Relaxed surfaces of BaCa4Te5 (C2/m)

Miller indices refer to the conventional cell with roughly a = 15.2 Å, b = 4.6 Å, c = 11.2 Å, beta = 119.5°. A slab's termination, or an adsorbate's site, needn't be the most stable one. Unless it was free, the lattice is the bulk crystal's, which may come from another functional.

A (101) slab (4 Ba, 16 Ca and 20 Te atoms), relaxed in r2SCAN+rVV10:
40
Lattice="4.5793 0 0 0 22.9503 0 0 0 25.7974" pbc="T T F"
Te 0 18.291 7.783
Ba 2.29 2.364 7.925
Te 0 4.906 8.041
Te 0 13.77 8
Te 0 22.758 7.96
Te 0 9.286 8.06
Ca 2.29 11.524 8.167
Ca 2.29 16.014 8.166
Ca 2.29 20.569 8.151
Ca 2.29 7.078 8.296
Ca 0 0.13 11.194
Te 2.29 11.455 11.228
Ca 0 13.709 11.214
Ba 0 18.382 11.204
Te 2.29 2.397 11.322
Ca 0 4.676 11.262
Ca 0 9.187 11.269
Te 2.29 15.875 11.311
Te 2.29 20.896 11.294
Te 2.29 6.936 11.396
Te 0 0.032 14.401
Ca 2.29 2.293 14.535
Te 0 4.572 14.475
Te 0 9.023 14.503
Te 0 14.044 14.486
Ca 2.29 20.732 14.528
Ca 2.29 6.839 14.604
Ba 2.29 11.537 14.594
Ca 2.29 16.21 14.584
Te 0 18.464 14.57
Ca 0 22.841 17.502
Ca 0 9.35 17.646
Ca 0 13.905 17.632
Ca 0 18.395 17.631
Te 2.29 20.633 17.737
Te 2.29 2.063 17.757
Te 2.29 7.161 17.838
Te 2.29 16.149 17.798
Ba 0 4.604 17.872
Te 2.29 11.628 18.014

A (31-2) slab (4 Ba, 16 Ca and 20 Te atoms), relaxed in r2SCAN+rVV10:
40
Lattice="10.2468 0 0 0.0085 10.2702 0 0 0 25.8335" pbc="T T F"
Te 3.955 8.181 7.767
Ba 7.206 9.254 7.868
Te 0.167 0.071 8.033
Te 8.218 6.014 8.043
Te 6.124 2.201 8.053
Te 2.05 4.126 8.064
Ca 3.116 1.108 8.244
Ca 5.084 5.158 8.245
Ca 0.987 7.156 8.161
Ca 9.27 3.065 8.294
Ca 0.054 0.061 11.244
Te 0.894 7.173 11.229
Ba 4.124 8.241 11.21
Ca 6.197 2.044 11.26
Ca 2.025 4.152 11.258
Ca 8.158 6.141 11.271
Te 7.34 9.299 11.327
Te 3.068 1.178 11.359
Te 9.234 3.101 11.381
Te 5.148 5.023 11.365
Te 0.006 0.156 14.468
Te 6.166 2.077 14.452
Te 2.085 4 14.474
Te 8.069 6.149 14.507
Ca 3.128 1.026 14.576
Ca 9.203 3.134 14.574
Ca 5.099 5.117 14.589
Ba 1.038 7.208 14.623
Te 4.268 8.276 14.604
Ca 7.251 9.307 14.563
Ca 6.13 2.113 17.539
Ca 0.069 0.02 17.588
Ca 2.038 4.07 17.59
Ca 4.175 8.293 17.672
Te 3.104 1.053 17.769
Te 9.276 2.977 17.781
Te 4.987 5.107 17.8
Te 7.191 9.434 17.791
Ba 8.203 6.194 17.965
Te 1.207 7.267 18.066

A (201) slab (6 Ba, 24 Ca and 30 Te atoms), relaxed in r2SCAN+rVV10:
60
Lattice="9.1587 0 0 2.2897 16.399 0 0 0 29.4289" pbc="T T F"
Te 9.156 4.747 7.803
Ca 7.136 2.65 8.518
Ca 2.02 2.652 8.519
Te 4.577 0.744 8.735
Te 9.159 0.436 8.929
Ca 4.625 14.888 9.526
Ca 9.11 14.893 9.525
Te 2.28 12.781 9.691
Te 6.874 12.776 9.684
Ba 4.569 10.303 10.049
Ba 9.165 10.267 10.041
Te 2.313 7.863 10.644
Te 6.841 7.871 10.643
Ca 9.155 5.71 10.77
Ca 4.58 5.868 11.333
Te 2.34 3.51 11.422
Te 6.816 3.51 11.422
Ca 4.578 1.273 11.938
Ca 9.159 1.252 12.071
Te 4.592 15.476 12.55
Te 9.145 15.479 12.551
Ca 2.288 13.229 12.883
Ca 6.869 13.225 12.903
Te 4.579 11.026 13.381
Te 9.159 11.025 13.38
Ca 2.282 8.782 13.721
Ca 6.877 8.784 13.72
Te 9.158 6.661 14.187
Te 4.58 6.671 14.319
Ba 2.253 4.205 14.714
Ba 6.906 4.204 14.715
Te 4.579 1.739 15.109
Te 9.16 1.748 15.242
Ca 4.571 16.024 15.709
Ca 9.167 16.026 15.708
Te 2.289 13.783 16.049
Te 6.87 13.782 16.048
Ca 4.579 11.583 16.525
Ca 9.161 11.579 16.546
Te 2.304 9.33 16.878
Te 6.857 9.332 16.879
Ca 9.158 7.158 17.358
Ca 4.581 7.136 17.49
Te 2.342 4.9 18.007
Te 6.819 4.899 18.007
Ca 4.579 2.541 18.096
Ca 9.162 2.699 18.659
Te 2.317 0.538 18.786
Te 6.845 0.546 18.784
Ba 2.283 14.541 19.388
Ba 6.879 14.506 19.38
Te 4.574 12.033 19.745
Te 9.169 12.027 19.738
Ca 2.339 9.915 19.903
Ca 6.823 9.921 19.903
Te 9.159 7.973 20.5
Te 4.582 7.665 20.694
Ca 2.023 5.76 20.911
Ca 7.139 5.758 20.91
Te 9.161 3.662 21.626
